Relaxed structures from a DFT study of interstitial C next to interstitial N in SiC (P63mc); 4H polytype

They can include metastable forms, forms that only their symmetry keeps from distorting, and reference structures, such as a clean host or a free molecule. Many lattices were held, and may come from another functional. Learned potentials proposed many of the starting structures, and made any amorphous part.

A supercell with the defect (49 C, 1 N and 48 Si atoms, charge -1), relaxed in r2SCAN:
98
Lattice="9.2337 5.3311 0 -9.2337 5.3311 0 0 5.3311 10.0772" pbc="T T T"
Si -3.106 5.336 0.011
Si -0.022 5.335 0
Si 3.035 5.376 0.048
Si 1.515 8.003 0.014
Si 1.475 2.686 0.055
Si -6.246 5.293 0.126
C -1.526 2.671 1.852
C 1.526 2.662 1.929
C -3.072 5.326 1.897
C 0.007 5.322 1.896
C 6.159 5.303 1.85
C 3.072 5.355 1.923
C -4.626 8.011 1.878
C -1.536 7.975 1.857
C 1.532 7.995 1.908
C 4.623 7.994 1.886
C 0 10.66 1.876
C -6.205 5.307 1.974
Si -0.001 1.766 2.523
Si -4.615 4.445 2.521
Si -1.535 4.44 2.517
Si 1.544 4.445 2.548
Si 4.61 4.442 2.514
Si -6.155 7.107 2.537
Si -3.084 7.113 2.503
Si 0 7.095 2.522
Si 3.078 7.116 2.545
Si 6.195 7.088 2.452
Si -1.518 9.745 2.471
Si 1.513 9.759 2.568
C 6.265 7.06 4.296
C -1.462 9.722 4.326
C -1.517 4.439 4.404
C 1.571 4.444 4.443
C -6.129 7.093 4.428
C -3.065 7.107 4.401
C 0.025 7.091 4.415
C 3.107 7.116 4.447
C -4.603 9.773 4.402
C 1.547 9.762 4.444
C 4.644 9.767 4.404
C 0.043 12.424 4.402
Si 4.738 7.955 4.885
Si -2.986 10.604 4.904
Si -3.058 5.331 5.031
Si 0.018 5.326 5.047
Si -7.663 7.99 5.048
Si -4.601 7.998 5.045
Si -1.519 7.986 5.021
Si 7.761 7.991 5.016
Si 3.118 5.342 5.081
Si 1.547 8.002 5.072
Si 3.095 10.638 5.051
Si 0.014 10.656 5.058
C 5.183 7.79 6.632
C -2.832 10.543 6.689
C -0.005 5.352 6.931
C -4.621 7.989 6.934
C -1.553 7.993 6.907
C 1.431 8.022 6.948
C 0.036 10.692 6.939
C 3.081 10.669 6.941
C 6.176 10.684 6.917
C 1.589 13.33 6.93
C -1.346 13.37 6.879
C -6.228 10.634 6.979
C -3.457 11.811 7.227
Si -1.54 6.242 7.544
Si -3.072 8.898 7.5
Si -0.07 8.925 7.549
Si 6.363 8.901 7.492
Si -1.565 11.604 7.544
Si 0.085 14.239 7.546
Si 1.476 6.247 7.58
N 4.078 7.933 7.559
Si -6.152 8.87 7.581
Si 4.623 11.539 7.565
Si 1.541 11.577 7.561
Si 2.824 8.998 7.697
Si -5.005 11.608 7.945
C -1.561 6.23 9.44
C -3.109 8.906 9.42
C -0.041 8.898 9.449
C 6.15 8.869 9.391
C -1.557 11.538 9.448
C -0.003 14.23 9.447
C 1.511 6.24 9.483
C -6.182 8.881 9.482
C 4.596 11.547 9.459
C 1.511 11.576 9.463
C 2.944 8.962 9.569
C -4.742 11.5 9.714
Si -1.565 8.014 10.048
Si 4.555 8.028 10.028
Si 6.142 10.64 10.042
Si -1.551 13.312 10.044
Si -4.629 8 10.069
Si 9.21 10.67 10.071

A supercell with the defect (49 C, 1 N and 48 Si atoms, charge -1), relaxed in HSE06:
98
Lattice="9.2337 5.3311 0 -9.2337 5.3311 0 0 5.3311 10.0772" pbc="T T T"
Si -3.105 5.338 0.01
Si -0.021 5.335 -0.001
Si 3.036 5.376 0.048
Si 1.515 8.003 0.014
Si 1.475 2.685 0.055
Si -6.247 5.293 0.128
C 6.159 5.303 1.85
C -1.526 2.671 1.852
C 1.526 2.662 1.929
C -3.072 5.326 1.897
C 0.007 5.322 1.896
C 3.072 5.355 1.923
C -4.626 8.012 1.878
C -1.536 7.975 1.857
C 1.532 7.995 1.909
C 4.623 7.994 1.887
C 0 10.66 1.875
C -6.205 5.306 1.975
Si -0.001 1.766 2.523
Si -4.614 4.445 2.521
Si -1.535 4.439 2.517
Si 1.543 4.445 2.548
Si 4.61 4.442 2.514
Si -6.155 7.107 2.537
Si -3.084 7.113 2.503
Si 0 7.095 2.522
Si 3.077 7.116 2.544
Si 6.195 7.088 2.451
Si -1.518 9.745 2.47
Si 1.512 9.759 2.569
C 6.265 7.06 4.295
C -1.462 9.722 4.326
C -1.517 4.439 4.405
C 1.571 4.443 4.443
C -6.129 7.094 4.428
C -3.065 7.107 4.402
C 0.024 7.09 4.415
C 3.106 7.116 4.446
C -4.603 9.774 4.402
C 1.546 9.762 4.445
C 4.644 9.766 4.404
C 0.042 12.424 4.403
Si 4.738 7.955 4.885
Si -2.986 10.605 4.903
Si -3.058 5.331 5.032
Si 0.018 5.325 5.047
Si -7.664 7.99 5.047
Si -4.601 7.998 5.045
Si -1.519 7.986 5.02
Si 7.759 7.99 5.016
Si 3.117 5.342 5.08
Si 1.547 8.001 5.071
Si 3.094 10.639 5.05
Si 0.013 10.657 5.059
C 5.18 7.787 6.634
C -2.832 10.549 6.69
C -0.006 5.352 6.932
C -4.621 7.991 6.935
C -1.553 7.995 6.907
C 1.432 8.022 6.948
C 0.038 10.692 6.941
C 3.082 10.669 6.941
C 6.177 10.684 6.918
C 1.589 13.329 6.93
C -1.346 13.369 6.879
C -6.231 10.633 6.979
C -3.459 11.814 7.225
Si -1.54 6.242 7.544
Si -3.072 8.902 7.5
Si -0.07 8.926 7.549
Si 6.363 8.897 7.492
Si -1.564 11.604 7.544
Si 0.085 14.239 7.546
Si 1.476 6.247 7.579
N 4.083 7.933 7.561
Si -6.152 8.871 7.581
Si 4.624 11.539 7.565
Si 1.543 11.576 7.561
Si 2.826 8.995 7.698
Si -5.007 11.607 7.947
C -1.56 6.23 9.44
C -3.109 8.907 9.42
C -0.039 8.897 9.449
C 6.15 8.868 9.391
C -1.556 11.537 9.448
C -0.003 14.23 9.447
C 1.512 6.239 9.483
C -6.182 8.881 9.482
C 4.596 11.547 9.459
C 1.512 11.576 9.463
C 2.945 8.961 9.57
C -4.743 11.5 9.717
Si -1.565 8.015 10.048
Si 4.555 8.028 10.027
Si 6.142 10.64 10.041
Si -1.551 13.311 10.043
Si -4.629 8.001 10.068
Si 9.21 10.67 10.07

A supercell with the defect (49 C, 1 N and 48 Si atoms, charge -1), relaxed in PBEsol:
98
Lattice="9.2337 5.3311 0 -9.2337 5.3311 0 0 5.3311 10.0772" pbc="T T T"
Si -3.101 5.334 0.012
Si -0.02 5.334 -0.001
Si 3.036 5.38 0.049
Si 1.515 8.004 0.013
Si 1.474 2.684 0.056
Si -6.251 5.288 0.132
C -1.526 2.672 1.852
C 1.526 2.661 1.931
C -3.07 5.326 1.898
C 0.007 5.321 1.895
C 6.158 5.303 1.85
C 3.072 5.356 1.923
C -4.626 8.011 1.869
C -1.536 7.974 1.855
C 1.53 7.996 1.908
C 4.622 7.994 1.887
C 0 10.661 1.873
C -6.207 5.306 1.98
Si -0.003 1.765 2.524
Si -4.614 4.446 2.521
Si -1.535 4.439 2.519
Si 1.544 4.444 2.548
Si 4.609 4.441 2.512
Si -6.153 7.108 2.535
Si -3.086 7.114 2.501
Si -0.001 7.094 2.522
Si 3.076 7.117 2.544
Si 6.193 7.088 2.451
Si -1.519 9.745 2.467
Si 1.508 9.758 2.571
C 6.262 7.061 4.299
C -1.459 9.72 4.325
C -1.518 4.438 4.407
C 1.572 4.443 4.442
C -6.128 7.094 4.426
C -3.066 7.107 4.4
C 0.024 7.09 4.414
C 3.102 7.116 4.445
C -4.603 9.774 4.401
C 1.545 9.761 4.446
C 4.643 9.768 4.405
C 0.041 12.423 4.403
Si 4.73 7.957 4.885
Si -2.986 10.603 4.898
Si -3.058 5.331 5.031
Si 0.018 5.324 5.047
Si -7.664 7.991 5.046
Si -4.601 7.999 5.046
Si -1.521 7.985 5.021
Si 7.757 7.99 5.018
Si 3.094 10.641 5.048
Si 3.117 5.341 5.077
Si 1.545 8 5.07
Si 0.012 10.656 5.058
C 5.173 7.777 6.639
C -2.835 10.553 6.694
C -0.006 5.354 6.931
C -4.62 7.989 6.935
C -1.554 7.995 6.906
C 1.435 8.02 6.945
C 0.04 10.692 6.939
C 3.084 10.673 6.938
C 6.176 10.684 6.917
C 1.59 13.331 6.927
C -1.345 13.364 6.882
C -6.23 10.631 6.973
C -3.466 11.811 7.215
Si -1.54 6.243 7.544
Si -3.073 8.901 7.503
Si -0.071 8.924 7.549
Si 6.365 8.902 7.494
Si -1.545 11.6 7.546
Si 0.089 14.242 7.546
Si 1.478 6.249 7.58
N 4.099 7.946 7.593
Si -6.15 8.869 7.58
Si 4.625 11.54 7.564
Si 1.546 11.58 7.561
Si 2.817 9.005 7.699
Si -5.014 11.595 7.96
C -1.56 6.231 9.439
C -3.109 8.906 9.419
C -0.04 8.897 9.447
C 6.154 8.869 9.389
C -1.556 11.537 9.446
C -0.003 14.231 9.445
C 1.515 6.24 9.482
C -6.181 8.881 9.481
C 4.597 11.547 9.459
C 1.511 11.577 9.461
C 2.941 8.964 9.571
C -4.738 11.495 9.729
Si -1.566 8.014 10.047
Si 4.556 8.031 10.01
Si 6.143 10.64 10.04
Si -1.55 13.312 10.042
Si -0.023 5.339 10.068
Si -4.628 8 10.068

A supercell with the defect (49 C, 1 N and 48 Si atoms, charge -1), relaxed in RPBE:
98
Lattice="9.2337 5.3311 0 -9.2337 5.3311 0 0 5.3311 10.0772" pbc="T T T"
Si -3.101 5.335 0.012
Si -0.02 5.334 0
Si 3.036 5.381 0.05
Si 1.515 8.004 0.014
Si 1.473 2.685 0.056
Si -6.25 5.289 0.131
C 6.158 5.303 1.85
C -1.526 2.672 1.852
C 1.526 2.661 1.931
C -3.07 5.325 1.898
C 0.007 5.321 1.895
C 3.072 5.356 1.924
C -4.626 8.012 1.871
C -1.536 7.974 1.855
C 1.53 7.996 1.908
C 4.622 7.994 1.887
C 0 10.661 1.873
C -6.207 5.306 1.98
Si 6.193 7.088 2.45
Si -0.003 1.765 2.524
Si -4.614 4.446 2.521
Si -1.535 4.439 2.519
Si 1.544 4.445 2.548
Si 4.61 4.441 2.513
Si -6.153 7.108 2.535
Si -3.086 7.114 2.501
Si -0.001 7.094 2.522
Si 3.076 7.117 2.545
Si -1.519 9.745 2.467
Si 1.508 9.759 2.57
C 6.264 7.06 4.297
C -1.459 9.72 4.324
C -1.518 4.438 4.406
C 1.571 4.443 4.442
C -6.128 7.094 4.426
C -3.066 7.106 4.4
C 0.024 7.089 4.414
C 3.102 7.116 4.445
C -4.604 9.774 4.401
C 1.545 9.762 4.446
C 4.642 9.768 4.404
C 0.042 12.423 4.403
Si 4.731 7.956 4.881
Si -2.986 10.602 4.898
Si -3.059 5.331 5.032
Si 0.018 5.324 5.047
Si -7.664 7.99 5.046
Si -4.6 7.999 5.045
Si -1.52 7.984 5.02
Si 7.758 7.99 5.017
Si 3.094 10.641 5.048
Si 3.117 5.341 5.076
Si 1.545 8 5.069
Si 0.012 10.656 5.058
C 5.175 7.782 6.634
C -2.832 10.546 6.691
C -0.006 5.353 6.931
C -4.62 7.989 6.935
C -1.553 7.993 6.906
C 1.433 8.02 6.944
C 0.039 10.692 6.94
C 3.083 10.673 6.938
C 6.175 10.683 6.918
C 1.591 13.33 6.928
C -1.343 13.366 6.881
C -6.23 10.632 6.972
C -3.461 11.81 7.223
Si -1.54 6.241 7.544
Si -3.072 8.899 7.502
Si -0.072 8.924 7.549
Si 6.366 8.9 7.494
Si -1.55 11.601 7.546
Si 0.089 14.242 7.547
Si 1.479 6.249 7.579
N 4.093 7.946 7.59
Si -6.149 8.869 7.581
Si 4.624 11.54 7.565
Si 1.546 11.579 7.561
Si 2.813 9.007 7.7
Si -5.013 11.597 7.958
C -1.56 6.231 9.439
C -3.109 8.906 9.419
C -0.04 8.897 9.447
C 6.153 8.869 9.39
C -1.555 11.537 9.447
C -0.003 14.232 9.446
C 1.515 6.241 9.482
C -6.181 8.881 9.481
C 4.597 11.547 9.459
C 1.511 11.578 9.461
C 2.94 8.966 9.574
C -4.738 11.496 9.729
Si -1.567 8.014 10.047
Si 4.555 8.031 10.014
Si 6.143 10.64 10.041
Si -1.55 13.312 10.042
Si -0.023 5.34 10.068
Si -4.628 8.001 10.068
